Relaxed surfaces of CdZnIn4Se4S4 (F-43m)

Miller indices refer to the conventional cell with roughly a = 11.0 Å. A slab's termination, or an adsorbate's site, needn't be the most stable one. Unless it was free, the lattice is the bulk crystal's, which may come from another functional.

A (100) slab (4 Cd, 16 In, 16 S, 16 Se and 4 Zn atoms), relaxed in r2SCAN with the first 26 atoms held:
56
Lattice="7.8113 0 0 0 15.6226 0 0 0 25.4269" pbc="T T F"
S 1.803 3.906 11.226
S 6.009 3.906 11.226
S 1.803 11.717 11.226
S 6.009 11.717 11.226
In 0 1.996 11.302
In 0 5.815 11.302
In 0 9.807 11.302
In 0 13.627 11.302
Se 1.888 0 11.378
Se 5.923 0 11.378
Se 1.888 7.811 11.378
Se 5.923 7.811 11.378
Cd 3.906 3.906 12.713
Cd 3.906 11.717 12.713
Se 0 1.888 14.049
Se 0 5.923 14.049
Se 0 9.7 14.049
Se 0 13.734 14.049
In 1.996 0 14.125
In 5.815 0 14.125
In 1.996 7.811 14.125
In 5.815 7.811 14.125
S 3.906 1.803 14.2
S 3.906 6.009 14.2
S 3.906 9.614 14.2
S 3.906 13.82 14.2
Se 3.906 5.9 8.197
Se 3.906 9.722 8.197
Cd 0 0 8.25
Se 3.906 2.095 8.279
Se 3.906 13.528 8.279
S 0 2.3 8.553
S 0 5.599 8.64
S 0 10.024 8.64
S 0 13.322 8.553
In 2.075 4.07 8.739
In 5.736 4.07 8.739
In 2.075 11.553 8.739
In 5.736 11.553 8.739
Zn 3.906 0 9.726
Zn 3.906 7.811 9.841
Zn 0 4.014 15.661
Zn 0 11.609 15.661
In 3.906 2.318 16.641
In 3.906 13.305 16.641
In 3.906 5.977 16.718
In 3.906 9.646 16.718
S 2.336 0 16.846
S 5.475 0 16.846
S 2.113 7.811 16.784
S 5.699 7.811 16.784
Cd 0 0 17.097
Se 1.992 3.984 17.206
Se 5.82 3.984 17.206
Se 1.992 11.639 17.206
Se 5.82 11.639 17.206

A (310) slab (6 Cd, 24 In, 24 S, 24 Se and 6 Zn atoms), relaxed in r2SCAN with the first 34 atoms held:
84
Lattice="11.0469 0 0 0 17.4666 0 0 0 24.9175" pbc="T T F"
S 7.01 7.121 10.645
Se 1.335 6.929 10.741
In 9.635 7.025 10.693
In 4.112 15.681 10.731
Se 6.859 15.778 10.683
S 1.487 15.586 10.779
Se 4.188 0.845 11.528
S 9.56 9.539 11.451
In 6.935 9.587 11.547
In 6.935 0.893 11.624
Cd 5.523 5.24 11.585
Se 4.188 9.635 11.643
Zn 8.285 13.973 11.585
S 9.56 0.94 11.72
Se 1.335 3.551 12.43
In 4.112 12.265 12.439
S 1.487 12.361 12.392
S 7.01 3.359 12.526
In 9.635 3.455 12.478
Se 6.859 12.169 12.488
S 4.036 14.779 13.198
Zn 2.762 1.747 13.332
Se 9.712 6.085 13.275
Cd 0 10.48 13.332
In 1.411 14.827 13.293
In 1.411 6.133 13.371
Se 9.712 14.875 13.39
S 4.036 6.18 13.466
S 7.01 0.134 14.138
In 9.635 0.039 14.186
In 4.112 8.695 14.225
Se 6.859 8.791 14.177
Se 1.335 17.409 14.234
S 1.487 8.599 14.273
S 1.876 5.189 6.885
Se 6.642 5.516 6.878
S 9.42 16.741 7.646
In 4.092 5.733 7.654
Se 4.275 8.302 7.906
Se 4.518 16.719 8.026
In 6.91 7.857 8.227
S 9.447 8.007 8.193
In 7.145 16.971 8.271
Zn 7.715 4.137 8.478
Se 1.308 10.775 8.677
S 1.462 1.889 8.757
S 7.157 10.441 8.934
Se 6.682 2.036 9.027
In 3.92 1.698 9.066
In 9.754 10.415 9.115
In 1.347 4.433 9.154
Cd 10.823 0.066 9.565
Se 9.533 13.154 9.569
Cd 6.352 12.61 9.733
S 3.967 4.308 9.765
Se 9.699 4.427 9.814
Zn 2.671 8.896 9.756
S 3.978 13.245 9.936
In 1.113 13.079 10.017
In 6.636 2.641 14.901
S 9.502 2.475 14.982
Se 4.176 11.293 15.103
Cd 0.829 3.11 15.184
Zn 8.195 6.824 15.161
S 9.491 11.412 15.153
Se 4.01 2.566 15.349
Cd 5.299 15.654 15.352
In 4.23 5.305 15.802
In 6.87 11.287 15.764
Se 1.158 13.684 15.891
In 9.443 14.022 15.851
S 1.634 5.279 15.983
Se 6.831 4.945 16.24
S 6.985 13.831 16.16
Zn 2.191 11.583 16.439
In 1.622 16.215 16.647
S 3.924 7.712 16.724
In 1.387 7.863 16.69
Se 10.042 16.467 16.891
Se 9.799 7.418 17.011
In 9.615 9.987 17.264
S 3.896 16.445 17.271
Se 1.118 10.204 18.04
S 7.399 10.531 18.032

A (100) slab (2 Cd, 8 In, 8 S, 8 Se and 2 Zn atoms), relaxed in r2SCAN with the first 14 atoms held:
28
Lattice="7.8113 0 0 0 7.8113 0 0 0 24.0915" pbc="T T F"
Zn 0 3.906 9.952
S 3.906 1.803 11.226
S 3.906 6.009 11.226
In 1.996 0 11.302
In 5.815 0 11.302
Se 0 1.888 11.378
Se 0 5.923 11.378
Cd 3.906 3.906 12.713
Se 1.888 0 14.049
Se 5.923 0 14.049
In 0 1.996 14.125
In 0 5.815 14.125
S 1.803 3.906 14.2
S 6.009 3.906 14.2
Se 1.949 3.906 8.24
Se 5.862 3.906 8.24
Cd 0 0 8.425
S 2.346 0 8.482
S 5.465 0 8.482
In 3.906 2.188 8.78
In 3.906 5.624 8.78
Zn 3.906 0 15.82
S 0 2.141 16.743
In 1.923 3.906 16.738
In 5.888 3.906 16.738
S 0 5.67 16.743
Se 3.906 2.068 17.164
Se 3.906 5.743 17.164

A (311) slab (4 Cd, 16 In, 16 S, 16 Se and 4 Zn atoms), relaxed in r2SCAN with the first 22 atoms held:
56
Lattice="7.8113 0 0 -3.9057 12.9536 0 0 0 27.703" pbc="T T F"
Se 1.888 1.786 12.049
Se 5.923 1.786 12.049
S 3.906 8.424 12.058
Se 0 8.282 12.159
Cd 3.906 5.888 12.506
In -1.996 10.023 12.895
In 1.996 10.023 12.895
In 0 3.559 12.969
Zn 3.906 1.178 13.339
S 3.906 11.685 13.595
Se 0 11.698 13.769
S 1.803 5.254 13.852
S 6.009 5.254 13.852
In 0 7.014 14.597
S 0 2.536 15.389
Se -1.888 8.851 15.38
Se 1.888 8.851 15.38
Se 3.906 2.394 15.489
Cd 0 0 15.837
In 1.91 4.135 16.226
In 5.902 4.135 16.226
In 0 10.624 16.3
S 5.333 4.333 7.004
In 4.326 6.058 8.323
Se 2.24 7.723 8.413
S 3.834 1.448 8.565
Se -1.728 7.994 8.557
Se 0.028 1.288 8.734
In 5.852 3.025 9.05
In 2.039 2.864 9.659
In 4.022 9.228 9.675
Zn 0.226 7.105 9.857
Cd -0.004 12.332 9.852
Se 0.075 4.676 10.331
S 3.969 4.572 10.357
S 2.111 11.087 10.468
S -2.182 11.185 10.521
In 7.709 0.014 11.138
Zn 3.923 8.547 16.784
S 0.04 5.796 16.967
Se 3.917 5.904 17.065
S -1.798 12.357 17.082
S 1.798 12.411 17.121
In 3.881 1.124 17.992
Se 1.862 2.836 18.716
S 0.068 9.57 18.758
Se 5.616 3.124 18.886
Cd 0.951 7.22 18.913
Se 3.945 9.446 19.077
In 3.474 4.847 19.418
In 1.943 11.275 19.376
In -2.065 11.377 19.385
Zn -0.217 1.882 19.567
S -0.072 12.708 20.231
Se 3.789 12.773 20.684
S 2.244 6.323 20.803

A (110) slab (3 Cd, 12 In, 12 S, 12 Se and 3 Zn atoms), relaxed in r2SCAN with the first 14 atoms held:
42
Lattice="7.8113 0 0 0 11.0469 0 0 0 24.2943" pbc="T T F"
S 3.906 7.01 11.096
Se 0 6.859 11.181
In 3.906 9.635 11.203
Se 3.906 1.335 11.31
In 0 4.112 11.289
S 0 1.487 11.396
In 1.91 1.411 13.199
In 5.902 1.411 13.199
S 1.803 4.036 13.199
S 6.009 4.036 13.199
Cd 3.906 5.523 13.199
Zn 0 8.285 13.199
Se 2.017 9.712 13.199
Se 5.794 9.712 13.199
S 0 1.674 6.919
Se 3.906 1.223 6.994
Se 0 6.545 7.337
S 3.906 7.39 7.436
In 0 3.911 7.757
In 3.906 9.894 7.819
Cd 0 0.352 8.991
Zn 3.906 2.449 9.027
In 1.995 6.962 9.155
In 5.816 6.962 9.155
Se 2.058 4.157 9.432
Se 5.754 4.157 9.432
S 1.943 9.626 9.438
S 5.868 9.626 9.438
Se 0 6.769 15.047
S 0 1.408 15.067
In 0 4.012 15.149
S 3.906 7.06 15.141
Se 3.906 1.437 15.19
In 3.906 9.716 15.282
Cd 0 10.23 16.288
Zn 3.906 3.494 16.503
In 1.987 6.904 16.716
In 5.824 6.904 16.716
Se 1.837 4.384 17.315
Se 5.974 4.384 17.315
S 2.12 9.309 17.262
S 5.691 9.309 17.262
